Relaxed structures from a DFT study of CH4 adsorbed on amorphous SiO2 with 4.1 Si-CH3 per nm²

They can include metastable forms and reference structures, such as a clean host or a free molecule. Learned potentials proposed many of the starting structures, and made any amorphous part.

A slab (C7H28O54Si29), relaxed in r2SCAN+rVV10 with the first 34 atoms held:
118
Lattice="12.0481 0 0 -0.1842 12.0409 0 0 0 28" pbc="T T F"
H 6.495 8.504 5
H 1.397 2.37 5.221
H 5.891 4.253 5.189
H 11.44 11.547 5.236
O 0.269 11.591 5.618
O 0.771 2.226 5.933
O 8.161 3.645 6.092
H 10.633 4.226 6.212
Si 6.606 3.958 6.436
Si 6.571 8.685 6.449
Si 0.771 0.764 6.654
O 7.192 10.182 6.744
H 2.94 4.14 6.884
Si 9.444 3.98 7.027
O 5.941 2.668 7.147
O 7.549 7.546 7.092
O 5.076 8.57 7.086
O 2.237 0.405 7.21
O 6.488 5.182 7.481
O 9.145 0.083 7.704
O 11.695 0.874 7.784
O 9.067 5.368 7.81
O 3.884 10.753 7.875
O 9.703 2.679 7.951
Si 7.654 6.183 7.968
Si 7.948 10.878 8
Si 3.326 0.06 8.346
Si 10.2 1.178 8.301
Si 4.285 9.267 8.312
O 8.806 9.659 8.647
O 2.967 8.441 8.835
O 6.863 11.426 9.101
O 5.329 9.28 9.562
O 2.308 11.819 9.685
Si 2.997 4.306 8.334
O 2.99 5.9 8.48
O 4.468 1.165 8.658
Si 5.356 2.518 8.666
O 4.365 3.744 8.986
O 1.777 3.631 9.167
O 7.331 6.454 9.527
Si 2.849 7.032 9.595
O 6.511 2.621 9.815
O 10.332 1.086 9.901
Si 9.223 9.485 10.204
O 1.419 6.82 10.337
O 10.702 10.05 10.44
O 11.705 3.274 10.575
O 4.145 7.03 10.584
Si 1.276 3.342 10.682
O 9.044 7.974 10.715
Si 7.104 11.454 10.711
O 9.013 3.142 10.821
Si 10.438 2.336 10.93
Si 4.981 8.398 10.916
Si 7.569 2.405 11.027
Si 7.706 7.087 10.963
Si 2.026 0.322 11.13
O 7.923 0.838 11.067
O 8.203 10.354 11.093
O 1.972 1.957 11.208
O 0.339 11.861 11.355
O 6.424 7.958 11.512
O 1.649 4.599 11.676
Si 11.457 10.614 11.749
O 5.884 11.218 11.744
Si 1.166 6.161 11.804
O 3.971 9.251 11.848
O 8.067 5.991 12.072
O 0.336 9.366 12.193
O 2.795 11.668 12.247
O 10.738 1.778 12.404
O 11.715 6.21 12.438
O 7.049 2.719 12.538
O 1.949 7.205 12.797
Si 3.383 10.31 12.931
O 10.414 11.201 12.864
H 10.394 4.313 13.181
H 8.914 3.447 13.294
Si 1.162 8.555 13.324
H 3.852 3.402 13.436
Si 6 11.181 13.405
Si 10.327 0.661 13.504
Si 8.567 5.843 13.627
H 7.129 9.066 13.678
H 8.321 10.353 13.727
C 9.472 4.24 13.758
O 6.223 0.66 13.933
O 8.768 0.978 13.857
Si 7.351 1.807 13.897
O 2.268 9.585 13.864
O 4.566 10.661 13.945
H 2.281 2.807 13.997
Si 11.324 6.652 14
O 9.73 6.955 14.005
C 7.318 10.076 14.041
C 3.337 2.893 14.25
H 3.764 1.902 14.385
O 0.058 8.047 14.385
H 6.298 5.42 14.458
H 6.723 7.124 14.591
C 7.103 6.109 14.721
H 0.375 0.703 14.759
H 9.727 3.959 14.778
H -0.066 4.392 14.845
C 11.367 0.831 15.009
H 7.276 10.062 15.133
H 3.442 3.471 15.168
C -0.079 5.414 15.218
H 11.243 1.813 15.47
C 7.111 2.746 15.458
H 6.089 3.129 15.482
H 0.947 5.695 15.465
H 7.792 3.568 15.643
H 11.108 0.073 15.749
H 7.342 5.976 15.777
H 11.396 5.433 16.148
H 7.206 2.028 16.277

A slab (C7H28O54Si29), relaxed in r2SCAN+rVV10 with the first 34 atoms held:
118
Lattice="12.0481 0 0 -0.1842 12.0409 0 0 0 28" pbc="T T F"
H 6.495 8.504 5
H 1.397 2.37 5.221
H 5.891 4.253 5.189
H 11.44 11.547 5.236
O 0.269 11.591 5.618
O 0.771 2.226 5.933
O 8.161 3.645 6.092
H 10.633 4.226 6.212
Si 6.606 3.958 6.436
Si 6.571 8.685 6.449
Si 0.771 0.764 6.654
O 7.192 10.182 6.744
H 2.94 4.14 6.884
Si 9.444 3.98 7.027
O 5.941 2.668 7.147
O 7.549 7.546 7.092
O 5.076 8.57 7.086
O 2.237 0.405 7.21
O 6.488 5.182 7.481
O 9.145 0.083 7.704
O 11.695 0.874 7.784
O 9.067 5.368 7.81
O 3.884 10.753 7.875
O 9.703 2.679 7.951
Si 7.654 6.183 7.968
Si 7.948 10.878 8
Si 3.326 0.06 8.346
Si 10.2 1.178 8.301
Si 4.285 9.267 8.312
O 8.806 9.659 8.647
O 2.967 8.441 8.835
O 6.863 11.426 9.101
O 5.329 9.28 9.562
O 2.308 11.819 9.685
Si 2.996 4.306 8.334
O 2.986 5.899 8.482
O 4.469 1.165 8.659
Si 5.355 2.518 8.666
O 4.365 3.745 8.985
O 1.776 3.629 9.165
O 7.331 6.456 9.527
Si 2.849 7.032 9.595
O 6.511 2.623 9.816
O 10.332 1.085 9.901
Si 9.225 9.486 10.203
O 1.421 6.822 10.339
O 10.704 10.051 10.436
O 11.705 3.274 10.577
O 4.148 7.029 10.582
Si 1.276 3.341 10.682
O 9.046 7.975 10.716
Si 7.104 11.453 10.711
O 9.014 3.14 10.822
Si 10.439 2.334 10.931
Si 4.983 8.397 10.916
Si 7.569 2.406 11.027
Si 7.708 7.088 10.963
Si 2.028 0.321 11.131
O 7.919 0.839 11.066
O 8.205 10.356 11.093
O 1.97 1.956 11.208
O 0.344 11.855 11.362
O 6.426 7.958 11.513
O 1.651 4.597 11.675
Si 11.458 10.61 11.749
O 5.884 11.214 11.744
Si 1.168 6.159 11.805
O 3.971 9.248 11.85
O 8.07 5.99 12.069
O 0.33 9.356 12.193
O 2.801 11.669 12.246
O 10.74 1.773 12.404
O 11.717 6.208 12.437
O 7.049 2.721 12.539
O 1.951 7.202 12.8
Si 3.384 10.309 12.93
O 10.414 11.195 12.863
H 10.397 4.315 13.169
H 8.927 3.436 13.3
Si 1.162 8.551 13.325
H 3.96 3.177 13.411
Si 5.998 11.182 13.405
Si 10.324 0.655 13.502
Si 8.569 5.836 13.624
H 7.106 9.062 13.713
H 8.317 10.332 13.701
O 8.764 0.971 13.848
C 9.48 4.238 13.753
O 6.217 0.662 13.929
Si 7.35 1.805 13.894
O 2.265 9.587 13.86
O 4.566 10.658 13.947
H 2.319 2.793 13.956
Si 11.326 6.648 14.001
O 9.731 6.947 14.008
C 7.317 10.079 14.043
C 3.366 2.826 14.253
H 6.298 5.41 14.441
O 0.059 8.042 14.388
H 3.703 1.831 14.54
H 6.721 7.114 14.583
C 7.101 6.098 14.713
H 0.367 0.685 14.768
H 9.747 3.968 14.773
H -0.053 4.387 14.83
C 11.359 0.826 15.011
H 3.48 3.511 15.094
H 7.298 10.095 15.136
C -0.073 5.405 15.213
H 11.243 1.812 15.464
C 7.126 2.741 15.46
H 6.116 3.154 15.485
H 0.951 5.691 15.464
H 7.832 3.542 15.649
H 11.089 0.075 15.756
H 7.332 5.962 15.771
H 11.399 5.412 16.141
H 7.2 2.015 16.274

A slab (C7H28O54Si29), relaxed in r2SCAN+rVV10 with the first 34 atoms held:
118
Lattice="12.0481 0 0 -0.1842 12.0409 0 0 0 28" pbc="T T F"
H 6.495 8.504 5
H 1.397 2.37 5.221
H 5.891 4.253 5.189
H 11.44 11.547 5.236
O 0.269 11.591 5.618
O 0.771 2.226 5.933
O 8.161 3.645 6.092
H 10.633 4.226 6.212
Si 6.606 3.958 6.436
Si 6.571 8.685 6.449
Si 0.771 0.764 6.654
O 7.192 10.182 6.744
H 2.94 4.14 6.884
Si 9.444 3.98 7.027
O 5.941 2.668 7.147
O 7.549 7.546 7.092
O 5.076 8.57 7.086
O 2.237 0.405 7.21
O 6.488 5.182 7.481
O 9.145 0.083 7.704
O 11.695 0.874 7.784
O 9.067 5.368 7.81
O 3.884 10.753 7.875
O 9.703 2.679 7.951
Si 7.654 6.183 7.968
Si 7.948 10.878 8
Si 3.326 0.06 8.346
Si 10.2 1.178 8.301
Si 4.285 9.267 8.312
O 8.806 9.659 8.647
O 2.967 8.441 8.835
O 6.863 11.426 9.101
O 5.329 9.28 9.562
O 2.308 11.819 9.685
Si 2.997 4.306 8.334
O 2.99 5.9 8.479
O 4.469 1.165 8.658
Si 5.356 2.518 8.666
O 4.365 3.744 8.986
O 1.777 3.631 9.167
O 7.331 6.454 9.527
Si 2.849 7.031 9.594
O 6.512 2.622 9.815
O 10.332 1.086 9.901
Si 9.224 9.485 10.204
O 1.421 6.819 10.337
O 10.703 10.048 10.44
O 11.706 3.273 10.578
O 4.147 7.029 10.582
Si 1.277 3.341 10.683
O 9.044 7.974 10.715
Si 7.104 11.453 10.711
O 9.014 3.14 10.822
Si 10.439 2.334 10.931
Si 4.982 8.397 10.916
Si 7.569 2.405 11.027
Si 7.706 7.087 10.963
Si 2.026 0.321 11.13
O 7.922 0.838 11.067
O 8.203 10.354 11.093
O 1.972 1.956 11.208
O 0.339 11.859 11.357
O 6.424 7.958 11.512
O 1.651 4.597 11.678
Si 11.457 10.612 11.75
O 5.884 11.217 11.743
Si 1.168 6.159 11.804
O 3.971 9.249 11.849
O 8.067 5.99 12.072
O 0.335 9.363 12.194
O 2.795 11.665 12.247
O 10.739 1.775 12.405
O 11.717 6.209 12.436
O 7.049 2.72 12.538
O 1.951 7.203 12.797
Si 3.383 10.308 12.931
O 10.414 11.198 12.864
H 10.396 4.314 13.171
H 8.919 3.444 13.293
Si 1.163 8.552 13.325
Si 5.998 11.182 13.404
Si 10.324 0.658 13.504
H 3.837 3.297 13.492
Si 8.569 5.84 13.626
H 7.115 9.064 13.693
H 8.318 10.342 13.713
C 9.477 4.239 13.753
O 6.218 0.662 13.931
O 8.764 0.974 13.851
Si 7.349 1.806 13.895
O 2.268 9.583 13.864
O 4.566 10.66 13.946
H 2.243 2.734 14.016
Si 11.325 6.649 13.999
O 9.731 6.952 14.005
C 7.316 10.078 14.041
C 3.294 2.797 14.293
H 3.699 1.796 14.433
O 0.059 8.042 14.386
H 6.3 5.416 14.457
H 6.726 7.119 14.593
C 7.105 6.103 14.721
H 0.366 0.693 14.773
H 9.738 3.962 14.772
H -0.05 4.388 14.825
C 11.357 0.828 15.014
H 7.285 10.078 15.134
H 3.39 3.367 15.216
C -0.08 5.404 15.213
H 11.235 1.812 15.471
C 7.117 2.745 15.458
H 6.101 3.143 15.481
H 0.939 5.695 15.478
H 7.811 3.557 15.644
H 11.088 0.073 15.755
H 7.346 5.969 15.777
H 11.381 5.403 16.134
H 7.201 2.024 16.275

A slab (C7H28O54Si29), relaxed in r2SCAN+rVV10 with the first 34 atoms held:
118
Lattice="12.0481 0 0 -0.1842 12.0409 0 0 0 28" pbc="T T F"
H 6.495 8.504 5
H 1.397 2.37 5.221
H 5.891 4.253 5.189
H 11.44 11.547 5.236
O 0.269 11.591 5.618
O 0.771 2.226 5.933
O 8.161 3.645 6.092
H 10.633 4.226 6.212
Si 6.606 3.958 6.436
Si 6.571 8.685 6.449
Si 0.771 0.764 6.654
O 7.192 10.182 6.744
H 2.94 4.14 6.884
Si 9.444 3.98 7.027
O 5.941 2.668 7.147
O 7.549 7.546 7.092
O 5.076 8.57 7.086
O 2.237 0.405 7.21
O 6.488 5.182 7.481
O 9.145 0.083 7.704
O 11.695 0.874 7.784
O 9.067 5.368 7.81
O 3.884 10.753 7.875
O 9.703 2.679 7.951
Si 7.654 6.183 7.968
Si 7.948 10.878 8
Si 3.326 0.06 8.346
Si 10.2 1.178 8.301
Si 4.285 9.267 8.312
O 8.806 9.659 8.647
O 2.967 8.441 8.835
O 6.863 11.426 9.101
O 5.329 9.28 9.562
O 2.308 11.819 9.685
Si 2.996 4.305 8.334
O 2.989 5.899 8.48
O 4.469 1.165 8.658
Si 5.356 2.518 8.666
O 4.365 3.744 8.985
O 1.776 3.629 9.167
O 7.332 6.454 9.528
Si 2.849 7.031 9.594
O 6.512 2.622 9.814
O 10.332 1.086 9.901
Si 9.224 9.485 10.203
O 1.42 6.82 10.336
O 10.703 10.049 10.44
O 11.707 3.271 10.58
O 4.147 7.028 10.582
Si 1.278 3.34 10.683
O 9.045 7.974 10.716
Si 7.104 11.453 10.711
O 9.014 3.14 10.822
Si 10.438 2.333 10.932
Si 4.982 8.397 10.916
Si 7.569 2.406 11.027
Si 7.707 7.087 10.964
Si 2.026 0.321 11.131
O 7.92 0.838 11.067
O 8.204 10.355 11.093
O 1.973 1.956 11.21
O 0.339 11.859 11.358
O 6.425 7.958 11.512
O 1.652 4.597 11.676
O 5.883 11.215 11.743
Si 1.167 6.159 11.803
O 3.97 9.248 11.848
Si 11.457 10.612 11.751
O 8.069 5.992 12.073
O 0.333 9.363 12.196
O 2.795 11.665 12.247
O 10.736 1.774 12.406
O 11.717 6.208 12.436
O 7.048 2.721 12.537
O 1.951 7.203 12.796
Si 3.383 10.307 12.931
O 10.413 11.198 12.865
H 10.396 4.31 13.173
H 8.917 3.443 13.297
Si 1.163 8.551 13.325
Si 5.997 11.182 13.404
Si 10.321 0.657 13.505
Si 8.57 5.84 13.627
H 7.113 9.065 13.7
H 8.317 10.341 13.709
H 3.785 3.553 13.771
C 9.476 4.238 13.755
O 6.214 0.663 13.927
O 8.761 0.974 13.852
Si 7.346 1.807 13.893
O 2.268 9.582 13.864
O 4.566 10.658 13.945
H 2.217 2.777 14.044
Si 11.328 6.646 14
O 9.734 6.949 14.009
C 7.317 10.08 14.042
H 3.716 1.839 14.244
C 3.254 2.816 14.373
O 0.061 8.04 14.388
H 6.297 5.425 14.453
H 6.734 7.125 14.6
C 7.107 6.105 14.722
H 0.363 0.701 14.778
H 9.738 3.962 14.775
H -0.057 4.381 14.826
C 11.352 0.826 15.016
H 7.29 10.086 15.134
C -0.07 5.4 15.208
H 3.292 3.102 15.424
H 11.221 1.806 15.479
C 7.108 2.744 15.456
H 6.093 3.144 15.473
H 0.957 5.68 15.453
H 7.803 3.553 15.649
H 11.087 0.065 15.752
H 7.344 5.964 15.778
H 11.407 5.41 16.14
H 7.184 2.021 16.273
